Relaxed point defects in Rb2CdSiO4 (C2221)

Each is one defect in a periodic cell, named by the atoms that it adds and removes. Nearby atoms may have rearranged, and its site needn't be the most stable one. Unless it was free, the lattice is the bulk crystal's, which may come from another functional.

One interstitial O atom (Cd8O33Rb16Si8), relaxed in r2SCAN with the lattice free:
65
Lattice="5.4961 -5.7361 -0.0321 -0.0036 -11.4755 -0.0814 -0.0252 -0.1177 -16.915" pbc="T T T"
O 4.052 -15.297 -16.945
O 4.068 -7.967 -16.838
Rb 4.905 -11.653 -16.697
O 2.346 -13.456 -15.816
O 2.627 -9.879 -15.65
Cd 0.174 -2.871 -15.425
Rb 2.876 -5.869 -15.119
Rb 0.065 -8.935 -14.646
Cd 2.362 -11.682 -14.47
O 0.333 -4.55 -14.025
O 0.085 -1.065 -14.033
O 4.241 -12.441 -13.619
Si 0.014 -5.832 -13.096
Rb 3.386 -8.764 -12.832
O 1.324 -6.747 -12.823
O 1.335 -10.74 -12.684
Rb 2.257 -2.936 -12.595
Si 0.018 -0.246 -12.593
O 4.145 -5.09 -12.547
O 4.941 -11.049 -11.607
O 0.104 -1.262 -11.321
Cd 2.626 -5.81 -11.112
Rb 0.034 -8.555 -10.863
O 0.609 -4.683 -10.901
Rb 2.603 -11.475 -10.202
Cd 5.39 -8.588 -9.926
O 2.799 -7.597 -9.845
O 2.968 -3.988 -9.765
Si 2.831 -14.48 -8.552
Rb 4.933 -5.716 -8.57
O 4.076 -13.409 -8.527
O 4.025 -9.482 -8.461
O 1.427 -2.155 -8.471
Si 2.75 -8.438 -8.428
O 1.376 -9.329 -8.328
Rb 0.6 -5.734 -8.222
O 2.893 -7.44 -7.139
O 2.967 -3.864 -7.059
Cd 5.307 -14.444 -6.923
Rb 2.684 -11.501 -6.64
Rb 0.001 -2.808 -6.054
Cd 3.021 -5.713 -5.818
O 5.426 -16.312 -5.708
O 5.333 -12.747 -5.573
O 1.377 -5.063 -4.497
Si 5.474 -11.638 -4.388
O 4.217 -10.581 -4.423
Rb 3.191 -14.357 -4.308
Rb 2.138 -8.627 -4.274
Si 5.478 -17.045 -4.226
O 4.225 -6.633 -4.149
O 1.379 -12.144 -4.025
O 5.302 -15.948 -3.024
O 5.384 -12.359 -2.898
Cd 3.051 -11.521 -2.711
Rb 5.469 -8.717 -2.466
Rb 2.644 -5.805 -1.897
Cd 5.308 -14.216 -1.679
O 2.889 -13.424 -1.553
O 2.968 -9.789 -1.413
Rb 0.548 -11.47 -0.448
O 1.444 -7.907 -0.261
O 1.408 -3.848 -0.179
Si 2.785 -8.844 -0.086
Si 2.696 -2.843 -0.103
